Relaxed point defects in KCuGeS3 (P2221)

Each is one defect in a periodic cell, named by the atoms that it adds and removes. Nearby atoms may have rearranged, and its site needn't be the most stable one. Unless it was free, the lattice is the bulk crystal's, which may come from another functional.

One S vacancy (Cu8Ge8K8S23, charge -2), loosely relaxed in r2SCAN:
47
Lattice="5.3168 -9.1481 0 5.3168 9.1481 0 5.3168 0 10.4977" pbc="T T T"
K 3.909 -4.555 0.042
S 6.555 2.568 0.043
S 6.765 -3.235 0.055
S 9.171 -0.069 0.053
S 3.534 0.287 0.194
Ge 5.405 -7.614 1.164
Cu 7.885 -1.609 1.259
Ge 5.14 1.405 1.272
Cu 2.534 -1.381 1.404
S 6.598 -0.02 2.496
S 9.283 2.624 2.543
S 4.004 2.747 2.61
K 6.635 4.558 2.618
K 6.627 -4.595 2.731
S 3.996 -2.568 2.684
S 11.89 0.04 2.721
S 9.335 -2.625 2.752
Cu 7.931 1.341 3.849
Cu 7.962 -7.7 3.925
Ge 5.327 -1.318 3.903
Ge 10.616 -1.339 3.964
S 6.646 -2.502 5.181
S 3.971 0.04 5.214
K 9.311 4.591 5.169
S 6.627 6.516 5.156
S 6.669 -6.389 5.278
K 9.326 -4.519 5.334
S 9.283 0.046 5.263
S 6.62 2.568 5.308
Ge 10.765 1.393 6.49
Cu 7.988 7.753 6.5
Ge 5.312 1.36 6.567
Cu 8.102 -1.339 6.697
S 12.038 0.06 7.718
S 9.41 2.689 7.674
K 6.68 4.654 7.771
S 9.424 -6.532 7.905
K 6.713 -4.498 7.861
S 6.611 -0.002 7.908
S 9.352 6.54 7.896
S 9.391 -2.664 8.015
Cu 8.301 1.153 8.775
Cu 13.284 1.36 9.171
Ge 10.519 7.805 9.251
Ge 10.768 -1.459 9.505
K 9.421 4.524 10.436
S 11.892 6.563 10.435

One S vacancy (Cu8Ge8K8S23, charge -3, atomic moments summing to 0.7 μB), loosely relaxed in r2SCAN:
47
Lattice="5.3168 -9.1481 0 5.3168 9.1481 0 5.3168 0 10.4977" pbc="T T T"
K 3.917 -4.578 0.023
S 6.54 2.55 0.047
S 6.746 -3.229 0.063
S 9.103 -0.078 0.1
S 6.609 6.356 0.057
S 3.5 0.275 0.2
Ge 5.356 -7.639 1.091
Cu 7.859 -1.617 1.302
Ge 5.128 1.381 1.272
Cu 2.541 -1.437 1.405
S 6.603 -0.009 2.543
S 9.309 2.639 2.525
S 3.978 2.749 2.587
K 6.627 4.549 2.623
K 6.612 -4.596 2.734
S 4.028 -2.587 2.694
S 11.856 0.016 2.665
S 9.318 -2.637 2.771
Cu 7.942 -7.73 3.861
Ge 5.304 -1.301 3.934
Cu 7.936 1.401 3.855
Ge 10.614 -1.338 3.957
S 6.639 -2.492 5.203
S 3.935 0.05 5.187
S 9.28 0.056 5.25
S 6.642 2.757 5.213
K 9.322 4.61 5.19
S 6.631 6.543 5.164
S 6.679 -6.413 5.252
K 9.317 -4.492 5.34
Ge 5.383 1.438 6.49
Ge 10.771 1.384 6.477
Cu 8.03 7.759 6.544
Cu 8.079 -1.307 6.715
S 12.046 0.071 7.722
S 9.425 2.67 7.673
K 6.686 4.675 7.775
S 9.43 -6.493 7.878
K 6.722 -4.502 7.86
S 6.589 0.039 7.882
S 9.369 6.511 7.931
S 9.397 -2.632 8.02
Cu 8.33 1.09 8.74
Cu 13.319 1.372 9.158
Ge 10.607 7.752 9.345
Ge 10.761 -1.439 9.518
K 9.396 4.499 10.428

One Ge vacancy (Cu8Ge7K8S24, charge -4), relaxed in r2SCAN:
47
Lattice="5.3168 -9.1481 0 5.3168 9.1481 0 5.3168 0 10.4977" pbc="T T T"
S 9.349 0.085 0.021
S 6.549 2.561 0.006
K 4.006 4.596 0.042
K 4.091 -4.923 0.051
Cu 8.041 -1.33 1.255
Ge 5.312 1.326 1.31
Cu 2.585 -1.33 1.372
S 6.589 -9.06 2.599
K 6.528 -4.936 2.556
S 6.72 0.028 2.644
S 4.058 2.553 2.609
K 6.608 4.601 2.565
S 4.037 -2.561 2.674
S 9.328 -2.614 2.705
S 9.104 2.949 2.774
Ge 10.754 -1.319 3.807
Cu 7.996 -7.885 3.94
Ge 5.348 -1.352 3.903
Cu 8.009 1.443 3.932
S 6.651 -2.626 5.138
K 9.311 -4.578 5.222
S 9.308 -0.037 5.194
K 9.275 4.626 5.244
S 6.582 6.489 5.172
S 6.701 -6.56 5.314
S 4.009 -0.043 5.303
S 6.575 2.563 5.391
Ge 10.634 1.347 6.46
Cu 7.983 -1.394 6.563
Cu 7.97 7.696 6.554
Ge 5.312 1.349 6.659
S 9.36 2.561 7.72
S 9.231 -6.556 7.79
S 11.943 -0.034 7.819
K 11.979 -4.522 7.863
S 6.645 -0.034 7.922
K 11.938 4.572 7.884
S 9.36 6.492 7.938
S 9.305 -2.636 7.979
Ge 10.599 -1.347 9.206
Cu 13.272 1.285 9.187
Cu 7.944 1.453 9.187
Ge 10.506 7.834 9.303
S 12.13 -6.206 10.333
S 11.914 -2.549 10.434
S 11.938 6.541 10.405
S 9.224 0.021 10.475

One Ge vacancy (Cu8Ge7K8S24, charge -3, atomic moments summing to 0.7 μB), loosely relaxed in r2SCAN:
47
Lattice="5.3168 -9.1481 0 5.3168 9.1481 0 5.3168 0 10.4977" pbc="T T T"
K 4.058 -4.835 0.021
S 9.354 0.083 0.012
S 6.56 2.573 0.017
K 3.994 4.598 0.044
Cu 8.051 -1.332 1.253
Ge 5.314 1.339 1.309
Cu 2.578 -1.333 1.38
K 6.568 -4.844 2.581
S 6.702 0.014 2.63
S 11.902 0.085 2.61
S 4.046 2.558 2.599
K 6.617 4.603 2.566
S 4.032 -2.572 2.673
S 9.33 -2.616 2.697
S 9.162 2.887 2.722
Ge 10.756 -1.332 3.806
Cu 7.98 -7.87 3.946
Ge 5.342 -1.363 3.91
Cu 8.002 1.502 3.931
S 6.649 -2.625 5.143
K 9.304 -4.577 5.218
S 9.304 -0.038 5.192
K 9.291 4.621 5.247
S 6.586 6.483 5.171
S 6.668 -6.568 5.332
S 4 -0.044 5.289
S 6.579 2.572 5.381
Ge 10.627 1.319 6.484
Cu 7.987 -1.395 6.562
Ge 5.313 1.328 6.64
Cu 7.973 7.69 6.552
S 9.351 2.566 7.732
S 9.256 -6.565 7.781
S 11.955 -0.041 7.831
K 11.966 -4.525 7.856
S 6.644 -0.04 7.916
K 11.941 4.576 7.885
S 9.361 6.487 7.937
S 9.312 -2.637 7.973
Ge 10.607 -1.359 9.2
Cu 13.278 1.291 9.186
Cu 7.941 1.493 9.184
Ge 10.505 7.82 9.305
S 12.083 -6.267 10.376
S 11.921 -2.562 10.437
S 11.934 6.539 10.414
S 9.247 0.003 10.494

One interstitial S atom (Cu8Ge8K8S25, charge -2), loosely relaxed in r2SCAN:
49
Lattice="5.3168 -9.1481 0 5.3168 9.1481 0 5.3168 0 10.4977" pbc="T T T"
S 3.772 0.105 0.04
S 6.607 2.529 0.041
S 6.57 -6.49 0.068
S 7.32 -2.918 0.194
Ge 5.285 -7.734 1.327
S 5.57 -2.87 1.308
Cu 2.518 -1.304 1.304
Ge 5.261 1.278 1.254
Cu 8.26 -1.224 1.382
S 6.74 0.02 2.539
S 9.285 2.672 2.547
S 4.125 2.559 2.622
K 6.942 -4.951 2.749
S 11.921 0.114 2.69
K 6.596 4.51 2.655
S 9.452 -2.568 2.774
S 3.383 -2.423 3.068
Ge 5.421 -1.68 3.434
Cu 7.97 1.411 3.935
Cu 8.052 -7.795 4.051
Ge 10.663 -1.324 4.054
S 6.584 -2.702 5.003
S 4.096 -0.096 5.176
K 9.276 4.598 5.248
S 6.601 -6.498 5.31
K 9.303 -4.547 5.295
S 9.246 0.022 5.277
S 6.624 2.616 5.345
S 11.832 -2.6 5.382
Cu 7.879 -1.444 6.472
Ge 5.244 1.32 6.473
Cu 8.018 7.826 6.543
Ge 10.655 1.373 6.559
S 9.325 -6.538 7.749
S 9.297 2.638 7.747
S 6.643 -0.013 7.816
S 11.935 0.035 7.766
K 11.893 4.603 7.81
K 11.896 -4.547 7.943
S 9.12 -2.729 7.877
S 9.294 6.557 7.973
Cu 7.887 1.443 9.107
Cu 13.248 1.381 9.063
Ge 10.634 7.806 9.161
Ge 10.579 -1.55 9.276
K 9.064 -4.747 10.376
S 14.635 0.089 10.435
K 9.492 4.31 10.435
S 11.868 6.558 10.45

One interstitial S atom (Cu8Ge8K8S25, charge -1, atomic moments summing to 0.7 μB), loosely relaxed in r2SCAN:
49
Lattice="5.3168 -9.1481 0 5.3168 9.1481 0 5.3168 0 10.4977" pbc="T T T"
S 6.573 2.553 0.028
K 4.07 4.45 0.001
S 6.594 -6.48 0.08
S 3.82 0.059 0.087
Ge 5.305 -7.733 1.33
S 5.5 -2.79 1.324
Cu 2.52 -1.345 1.329
Cu 8.206 -1.244 1.328
Ge 5.279 1.311 1.293
S 6.743 0.038 2.565
S 4.081 2.571 2.621
S 9.3 2.66 2.552
S 9.383 -2.594 2.711
S 11.921 0.075 2.676
K 6.591 4.496 2.652
K 6.863 -4.92 2.776
S 3.438 -2.489 3.082
Ge 5.403 -1.603 3.556
Cu 7.979 1.412 3.941
Cu 8.041 -7.818 4.032
Ge 10.622 -1.348 3.992
S 6.612 -2.691 5.056
S 4.094 -0.098 5.179
S 6.613 -6.548 5.337
K 9.304 -4.575 5.27
S 9.248 0.004 5.266
S 6.626 2.611 5.34
K 9.297 4.558 5.286
S 6.491 6.535 5.314
Cu 7.948 -1.466 6.508
Ge 5.276 1.308 6.484
Cu 8.014 7.773 6.501
Ge 10.638 1.346 6.568
S 9.333 -6.559 7.746
S 6.67 -0.025 7.831
S 12 0.007 7.77
S 9.309 2.588 7.797
K 11.912 4.589 7.829
K 11.918 -4.628 7.894
S 9.259 -2.722 7.921
S 9.3 6.552 7.963
Cu 13.259 1.389 9.099
Ge 10.606 -1.405 9.185
Cu 7.912 1.4 9.182
Ge 10.648 7.799 9.155
K 9.096 -4.76 10.4
S 12.402 -2.652 10.399
S 14.662 0.09 10.438
S 11.889 6.541 10.429

One interstitial K atom (Cu8Ge8K9S24, charge +1), loosely relaxed in r2SCAN:
49
Lattice="5.3168 -9.1481 0 5.3168 9.1481 0 5.3168 0 10.4977" pbc="T T T"
S 9.223 0.025 0.087
S 6.608 2.59 0.124
K 4.042 4.582 0.072
K 3.784 -4.375 0.179
S 6.152 -6.139 0.35
S 4.456 -0.469 0.479
Cu 8.012 -1.467 1.369
Cu 2.581 -1.468 1.538
Ge 5.489 1.28 1.456
Ge 10.427 1.491 1.469
S 3.997 2.515 2.47
S 11.903 0.06 2.63
S 9.359 -2.663 2.75
K 6.593 4.551 2.676
K 6.653 -4.498 2.787
S 6.793 -0.093 2.797
S 9.135 2.621 2.794
S 3.978 -2.693 2.885
Cu 7.987 -7.764 3.898
Ge 10.664 -1.401 3.944
Ge 5.328 -1.407 4.023
Cu 7.966 1.273 4.139
S 3.812 -0.093 5.2
S 6.586 6.48 5.224
S 6.715 -6.542 5.315
K 9.249 -4.504 5.329
S 6.639 -2.614 5.286
S 6.35 2.533 5.265
S 9.398 -0.038 5.361
K 9.355 4.587 5.356
Ge 4.995 1.299 6.542
Cu 8.017 -1.367 6.635
Ge 10.865 1.282 6.567
Cu 7.909 1.904 6.611
Cu 7.973 7.642 6.604
S 6.405 -0.046 7.698
S 9.559 2.549 7.825
S 9.241 -6.512 7.858
K 11.835 -4.585 7.925
K 6.691 -4.518 7.922
S 12.119 -0.058 7.942
S 9.321 6.457 7.997
S 9.346 -2.549 8.069
Ge 10.523 7.796 9.23
Ge 10.829 -1.469 9.26
Cu 13.285 1.406 9.268
K 7.909 1.121 9.824
S 12.122 -2.778 10.434
S 11.926 6.652 10.451

One interstitial Ge atom (Cu8Ge9K8S24, charge +4), loosely relaxed in r2SCAN:
49
Lattice="5.3168 -9.1481 0 5.3168 9.1481 0 5.3168 0 10.4977" pbc="T T T"
S 4.064 -0.038 0.012
S 6.643 2.643 0.012
K 3.979 4.558 0.021
S 6.668 -6.54 0.106
Cu 2.398 -1.293 1.219
Ge 5.313 -7.749 1.317
Ge 5.319 -1.504 1.314
Ge 5.308 1.615 1.315
Cu 8.215 -1.305 1.397
S 9.267 2.621 2.507
S 6.636 -9.089 2.65
S 6.561 -0.029 2.619
S 3.969 2.649 2.608
K 6.645 4.565 2.595
K 6.653 -4.693 2.727
S 9.337 -2.66 2.73
S 3.979 -2.46 2.788
Ge 10.667 -1.39 3.914
Cu 7.961 -7.737 3.982
Cu 8.084 1.396 3.967
Ge 5.302 -1.267 4.322
S 6.743 6.531 5.075
K 9.37 -4.61 5.247
S 9.3 -0.066 5.225
S 6.589 -6.499 5.31
S 6.61 -2.658 5.253
S 6.612 2.493 5.252
K 9.266 4.494 5.314
S 3.903 0.089 5.375
Ge 10.589 1.384 6.474
Cu 7.982 -1.413 6.56
Cu 7.977 7.731 6.56
Ge 5.35 1.387 6.651
S 12.046 0.091 7.749
S 9.34 -6.499 7.81
K 6.672 4.489 7.796
S 9.343 -2.666 7.865
S 6.643 -0.072 7.889
S 9.323 2.499 7.862
K 11.884 4.542 7.864
S 9.203 6.526 8.042
Ge 10.637 -1.263 8.795
Cu 7.867 1.39 9.144
Cu 13.313 1.406 9.153
Ge 10.589 7.758 9.205
S 11.965 -2.464 10.327
K 9.279 -4.691 10.391
S 11.924 6.488 10.384
S 14.627 0.053 10.482

One interstitial Ge atom (Cu8Ge9K8S24, charge +2), loosely relaxed in r2SCAN:
49
Lattice="5.3168 -9.1481 0 5.3168 9.1481 0 5.3168 0 10.4977" pbc="T T T"
K 3.987 -4.607 0.015
S 3.981 0.075 0.009
S 6.682 2.573 0.111
Ge 4.301 6.55 0.612
Ge 5.312 -7.813 1.355
Cu 2.77 -1.311 1.372
Cu 7.682 -1.267 1.39
Ge 5.336 1.393 1.373
K 6.645 -4.634 2.57
S 1.405 0.032 2.64
S 9.327 2.577 2.562
S 4.012 2.656 2.573
S 4.045 -2.624 2.685
K 6.67 4.559 2.654
S 6.618 0.094 2.756
S 9.273 -2.41 2.885
Cu 8.023 -7.739 3.959
Ge 5.3 -1.386 3.969
Cu 8.009 1.449 4.025
Ge 10.769 -1.225 4.056
S 6.638 -2.647 5.142
K 9.349 4.557 5.217
S 6.653 6.532 5.19
S 6.66 -6.534 5.324
K 9.29 -4.568 5.29
S 3.954 -0.016 5.252
S 9.335 0.034 5.275
S 6.591 2.699 5.299
Cu 8.027 -1.438 6.469
Ge 5.279 1.427 6.468
Ge 10.695 1.371 6.559
Cu 7.994 7.747 6.581
S 6.745 0.056 7.664
S 9.263 2.561 7.66
S 9.323 -6.59 7.823
K 11.912 -4.532 7.864
S 11.974 -0.027 7.878
K 11.959 4.529 7.897
S 9.388 6.537 7.925
S 9.262 -2.593 7.991
Ge 5.438 -1.237 8.897
Cu 7.934 1.308 9.096
Ge 10.577 -1.321 9.185
Cu 13.281 1.342 9.184
K 9.184 3.815 10.24
S 11.885 -2.572 10.425
S 14.667 -0.079 10.445
S 11.974 6.759 10.428
S 11.831 -6.645 10.485

One interstitial Ge atom (Cu8Ge9K8S24, charge +3, atomic moments summing to 0.8 μB), loosely relaxed in r2SCAN:
49
Lattice="5.3168 -9.1481 0 5.3168 9.1481 0 5.3168 0 10.4977" pbc="T T T"
S 6.635 2.637 0.03
K 3.997 4.557 0.007
S 6.642 -6.527 0.099
Cu 2.525 -1.289 1.228
Ge 5.309 -7.753 1.32
Ge 5.311 -1.636 1.311
Ge 5.311 1.538 1.31
Cu 8.105 -1.304 1.389
S 9.28 2.624 2.525
S 6.643 -9.106 2.635
S 3.983 2.643 2.582
K 6.623 4.561 2.609
K 6.658 -4.685 2.718
S 9.323 -2.636 2.716
S 6.585 -0.001 2.665
S 3.896 -2.518 2.924
Ge 10.647 -1.375 3.918
Cu 7.973 -7.742 3.955
Cu 8.036 1.398 3.959
Ge 5.296 -1.286 4.285
S 6.677 6.539 5.123
K 9.343 -4.604 5.242
S 9.287 -0.039 5.23
S 6.603 -6.504 5.299
S 6.616 -2.652 5.26
S 6.605 2.539 5.283
K 9.272 4.5 5.314
S 3.914 0.089 5.364
Ge 10.598 1.394 6.479
Cu 7.98 -1.395 6.566
Ge 5.341 1.395 6.645
Cu 7.979 7.74 6.56
S 9.327 -6.503 7.818
S 12.035 0.09 7.758
S 9.322 2.539 7.832
K 6.664 4.499 7.794
S 9.337 -2.663 7.86
S 6.658 -0.037 7.892
K 11.906 4.548 7.87
S 9.271 6.53 7.993
Ge 10.644 -1.283 8.83
Cu 7.908 1.4 9.172
Cu 13.307 1.394 9.174
Ge 10.613 7.769 9.196
S 12.048 -2.513 10.194
K 9.273 -4.685 10.396
S 11.943 6.518 10.401
S 9.355 0.002 10.453
S 14.627 0.033 10.494

One interstitial Ge atom (Cu8Ge9K8S24, charge +1, atomic moments summing to 0.7 μB), loosely relaxed in r2SCAN:
49
Lattice="5.3168 -9.1481 0 5.3168 9.1481 0 5.3168 0 10.4977" pbc="T T T"
K 3.966 -4.614 0.004
S 6.655 2.577 0.108
S 9.134 -0.062 0.224
Ge 4.334 6.642 0.545
Cu 2.719 -1.303 1.329
Ge 10.562 1.315 1.381
Ge 5.324 1.383 1.376
Cu 7.601 -1.275 1.464
K 6.646 -4.63 2.554
S 1.408 0.052 2.647
S 3.99 2.642 2.57
S 9.35 2.651 2.602
K 6.656 4.596 2.619
S 4.012 -2.598 2.672
S 6.572 0.105 2.818
S 9.325 -2.463 2.879
Cu 8.045 -7.754 3.998
Ge 5.264 -1.395 3.989
Ge 10.79 -1.245 4.033
Cu 8.016 1.484 4.012
S 6.647 -2.676 5.102
S 9.366 0.041 5.231
K 9.35 4.562 5.226
S 6.675 6.542 5.2
K 9.309 -4.6 5.292
S 3.976 -0.019 5.307
S 6.588 2.749 5.263
S 6.684 -6.537 5.352
Cu 8.108 -1.516 6.381
Ge 5.379 1.415 6.491
Ge 10.708 1.356 6.565
Cu 8.025 7.708 6.626
S 6.918 0.052 7.498
S 9.31 2.57 7.679
S 9.367 -6.636 7.841
K 11.94 -4.527 7.863
S 11.985 -0.046 7.892
K 11.962 4.566 7.911
S 9.404 6.439 7.898
S 9.294 -2.62 7.971
Ge 5.354 -1.086 8.783
Cu 7.93 1.297 9.071
Ge 10.577 -1.337 9.194
Cu 13.283 1.329 9.202
K 9.127 3.862 10.262
S 6.628 -2.355 10.373
S 11.8 -6.711 10.481
S 11.852 -2.591 10.456
S 9.294 0.077 10.491

S in place of one K atom (Cu8Ge8K7S25, charge +1), loosely relaxed in r2SCAN:
48
Lattice="5.3168 -9.1481 0 5.3168 9.1481 0 5.3168 0 10.4977" pbc="T T T"
K 4.011 -4.677 0.01
S 6.831 -2.402 0
S 4.002 -0.053 0.007
S 6.674 -6.548 0.09
S 9.371 0.054 0.075
S 6.655 2.547 0.086
Ge 5.315 1.379 1.328
Ge 5.409 -7.743 1.396
Cu 2.712 -1.409 1.376
Cu 8.137 -1.223 1.512
K 6.521 4.55 2.51
K 6.815 -4.599 2.585
S 4.14 -2.67 2.623
S 3.986 2.556 2.56
S 9.372 2.611 2.593
S 9.367 -2.626 2.748
S 1.393 -0.034 2.675
S 6.651 0.004 2.67
Ge 5.35 -1.414 3.941
Cu 8.042 1.34 3.934
Cu 8.01 -7.808 3.987
Ge 10.661 -1.391 3.968
K 9.257 -4.642 5.227
K 9.283 4.508 5.163
S 6.637 6.451 5.164
S 6.626 -6.561 5.32
S 6.571 -2.658 5.271
S 3.972 -0.1 5.265
S 9.305 -0.044 5.274
S 6.589 2.502 5.264
Ge 5.303 1.291 6.536
Ge 10.595 1.398 6.534
Cu 7.858 7.78 6.508
Cu 8.015 -1.452 6.569
K 6.446 4.299 7.703
S 9.276 -6.653 7.766
S 9.304 2.605 7.798
S 6.711 -0.029 7.875
S 11.969 0.021 7.863
S 9.359 -2.7 7.957
K 11.847 4.482 8.021
S 9.277 6.733 8.073
Ge 10.585 -1.312 9.066
Cu 13.314 1.326 9.233
Cu 8.023 1.357 9.22
Ge 5.497 -1.234 9.377
S 8.342 5.654 9.556
S 12.011 6.521 10.476

S in place of one K atom (Cu8Ge8K7S25, charge -1), loosely relaxed in r2SCAN:
48
Lattice="5.3168 -9.1481 0 5.3168 9.1481 0 5.3168 0 10.4977" pbc="T T T"
K 4.017 -4.57 0.018
S 9.308 0.006 0.032
S 3.942 0.077 0.012
S 6.619 -6.54 0.101
S 6.668 2.554 0.088
Ge 5.336 -7.771 1.347
Cu 7.976 -1.377 1.3
Ge 5.302 1.399 1.32
Cu 2.723 -1.309 1.378
K 6.496 4.602 2.441
K 6.834 -4.516 2.452
S 6.651 -0.014 2.623
S 4.001 2.568 2.609
S 9.34 2.622 2.573
S 4.038 -2.622 2.69
S 9.359 -2.608 2.65
S 11.978 0.002 2.676
Ge 5.341 -1.393 3.932
Ge 10.622 -1.398 3.932
Cu 7.978 1.374 3.924
Cu 8.006 -7.824 4.01
K 9.28 -4.6 5.247
S 6.619 -2.652 5.182
S 9.277 -0.052 5.212
K 9.318 4.51 5.195
S 6.616 6.467 5.151
S 6.635 -6.557 5.322
S 3.97 -0.11 5.326
S 6.597 2.572 5.314
Cu 7.973 -1.418 6.548
Ge 10.626 1.324 6.52
Ge 5.312 1.336 6.564
Cu 7.899 7.666 6.613
S 9.315 -6.581 7.8
S 9.371 2.587 7.756
K 11.908 -4.635 7.918
S 9.317 -2.622 7.933
S 6.719 0.032 7.863
S 11.953 -0.034 7.86
K 11.892 4.49 8.028
S 9.415 6.528 8.06
Ge 10.557 -1.326 9.195
Cu 13.284 1.332 9.179
Cu 7.998 1.453 9.183
Ge 5.458 -1.266 9.294
S 9.184 5.071 9.474
S 11.909 -2.523 10.359
S 6.768 -2.523 10.452

S in place of one K atom (Cu8Ge8K7S25, charge -3), loosely relaxed in r2SCAN:
48
Lattice="5.3168 -9.1481 0 5.3168 9.1481 0 5.3168 0 10.4977" pbc="T T T"
S 3.787 0.123 0.046
S 6.596 2.554 0.038
S 7.066 -6.194 0.09
Ge 5.361 -7.728 1.113
Ge 5.2 1.398 1.265
Cu 7.958 -1.472 1.39
Cu 2.618 -1.34 1.369
K 6.505 4.591 2.43
S 6.639 -0.019 2.549
S 9.33 2.635 2.515
S 4.05 -2.598 2.647
K 6.804 -4.589 2.653
S 11.933 0.006 2.721
S 4.094 2.586 2.713
S 9.374 -2.619 2.77
Ge 5.337 -1.341 3.905
Cu 7.968 1.382 3.855
Cu 7.956 -7.757 3.971
Ge 10.653 -1.36 3.978
K 9.322 4.544 5.139
S 6.637 -2.576 5.158
S 3.989 0 5.247
S 9.259 -0.001 5.245
S 6.647 6.474 5.165
S 6.638 -6.478 5.324
S 6.632 2.579 5.326
K 9.321 -4.542 5.351
Ge 10.645 1.36 6.516
Cu 7.956 7.758 6.52
Cu 7.969 -1.385 6.635
Ge 5.34 1.343 6.583
S 9.362 2.622 7.719
S 9.359 -6.554 7.841
S 11.932 -0.004 7.769
K 6.793 4.588 7.836
S 9.411 6.561 7.777
S 6.635 0.016 7.941
S 9.34 -2.629 7.975
K 11.824 4.559 8.054
Cu 13.248 1.337 9.125
Cu 7.96 1.461 9.1
Ge 10.515 7.748 9.226
Ge 10.68 -1.413 9.381
S 12.374 -2.96 10.399
S 14.421 -0.126 10.446
S 11.923 6.597 10.446
K 9.418 -4.574 10.492
S 8.521 4.571 10.489

S in place of one K atom (Cu8Ge8K7S25, charge -2, atomic moments summing to 0.7 μB), loosely relaxed in r2SCAN:
48
Lattice="5.3168 -9.1481 0 5.3168 9.1481 0 5.3168 0 10.4977" pbc="T T T"
S 3.826 0.086 0.025
S 6.606 2.561 0.034
S 3.059 4.566 0.002
Ge 5.386 -7.774 1.215
Ge 5.228 1.389 1.254
Cu 2.639 -1.354 1.364
Cu 8.001 -1.446 1.383
S 9.341 2.614 2.52
K 6.508 4.587 2.453
S 4.07 -2.603 2.648
S 6.645 -0.013 2.553
S 4.054 2.591 2.635
K 6.737 -4.619 2.69
S 11.963 -0.023 2.733
S 9.365 -2.628 2.777
Ge 5.347 -1.344 3.913
Cu 7.974 1.375 3.868
Cu 7.979 -7.757 3.962
Ge 10.648 -1.377 3.99
S 6.631 -2.581 5.174
S 3.992 -0.002 5.245
S 9.27 -0.001 5.247
K 9.316 4.555 5.155
S 6.658 6.482 5.173
S 6.651 -6.482 5.314
K 9.312 -4.557 5.333
S 6.623 2.582 5.309
Ge 10.648 1.377 6.504
Cu 7.976 7.76 6.532
Cu 7.977 -1.38 6.623
Ge 5.345 1.343 6.573
S 9.356 2.626 7.71
S 9.381 -6.552 7.843
S 11.96 0.023 7.765
K 6.739 4.627 7.79
S 9.379 6.556 7.849
S 6.643 0.012 7.933
S 9.351 -2.611 7.972
K 11.83 4.56 8.033
Cu 13.275 1.345 9.136
Cu 8.002 1.437 9.102
Ge 10.549 7.757 9.233
Ge 10.696 -1.37 9.297
S 12.307 -6.197 10.48
K 9.351 -4.574 10.491
S 12.296 -2.937 10.482
S 14.477 -0.083 10.476
S 11.931 6.587 10.452

S in place of one Cu atom (Cu7Ge8K8S25, charge +1), loosely relaxed in r2SCAN:
48
Lattice="5.3168 -9.1481 0 5.3168 9.1481 0 5.3168 0 10.4977" pbc="T T T"
S 6.638 2.577 0.018
S 6.67 -6.419 0.083
K 4.046 4.658 0.084
Ge 5.24 1.43 1.192
Ge 5.41 -7.75 1.294
Cu 2.675 -1.394 1.315
S 7.27 -1.637 1.388
S 9.342 2.565 2.525
S 1.434 0.023 2.619
S 4.063 2.612 2.566
K 6.734 4.526 2.648
K 6.645 -4.606 2.701
S 3.988 -2.629 2.712
S 6.504 -0.047 2.662
S 9.579 -2.681 2.789
Cu 8 -7.733 3.937
Cu 8.004 1.282 3.86
Ge 10.806 -1.395 3.969
Ge 5.175 -1.435 4.077
K 9.378 -4.578 5.246
S 6.607 -2.616 5.194
S 9.377 -0.03 5.209
S 6.657 2.503 5.233
K 9.297 4.533 5.237
S 6.652 -6.499 5.305
S 3.922 0.022 5.315
S 6.752 6.537 5.27
Cu 8.005 -1.37 6.487
Ge 10.636 1.413 6.501
Ge 5.359 1.344 6.558
Cu 8.029 7.77 6.655
S 9.386 -6.517 7.758
K 6.613 -4.543 7.844
S 6.727 -0.002 7.831
S 9.338 2.629 7.767
K 6.686 4.564 7.844
S 9.338 -2.616 7.867
S 11.994 0.069 7.852
S 9.307 6.571 8.082
Ge 10.476 -1.17 8.989
Cu 7.928 1.473 9.144
Cu 13.39 1.387 9.161
Ge 10.714 7.825 9.203
K 9.186 -4.698 10.448
S 12.015 6.54 10.394
S 11.452 -2.559 10.47
S 9.192 0.057 10.457
S 14.79 0.081 10.455

S in place of one Ge atom (Cu8Ge7K8S25, charge +1, atomic moments summing to 0.8 μB), relaxed in r2SCAN:
48
Lattice="5.3168 -9.1481 0 5.3168 9.1481 0 5.3168 0 10.4977" pbc="T T T"
S 3.98 -0.023 0.028
S 6.629 2.604 0.076
S 6.541 -6.597 0.189
Cu 7.977 -1.412 1.235
S 5.311 -7.74 1.308
Ge 5.314 1.361 1.31
Cu 2.646 -1.401 1.386
S 9.395 2.556 2.421
S 3.99 2.603 2.538
S 6.647 -0.025 2.592
K 6.601 4.621 2.618
K 6.685 -4.533 2.657
S 4.04 -2.661 2.709
S 9.345 -2.561 2.695
S 1.528 -0.084 2.811
Ge 5.316 -1.374 3.943
Cu 8.028 1.368 3.854
Cu 7.979 -7.744 4.012
Ge 10.682 -1.366 3.961
K 9.303 -4.55 5.237
S 6.623 -2.589 5.19
S 9.287 0.008 5.231
S 6.624 6.511 5.219
S 6.56 -6.508 5.345
S 3.996 0.007 5.278
S 6.652 2.594 5.254
K 9.293 4.597 5.302
Ge 5.361 1.375 6.546
Cu 7.979 -1.368 6.562
Ge 10.578 1.371 6.574
Cu 7.989 7.741 6.562
S 9.368 -6.511 7.772
S 11.947 -0.005 7.83
K 6.653 4.595 7.809
K 6.641 -4.547 7.873
S 9.331 -2.596 7.925
S 6.659 0.01 7.882
S 9.286 2.599 7.858
S 9.339 6.503 7.904
Cu 13.269 1.395 9.099
Ge 10.626 -1.374 9.176
Ge 10.583 7.792 9.159
Cu 7.924 1.366 9.254
S 14.404 -0.088 10.307
S 11.904 -2.666 10.402
S 11.923 6.592 10.417
K 9.262 -4.536 10.453
K 9.343 4.618 10.496
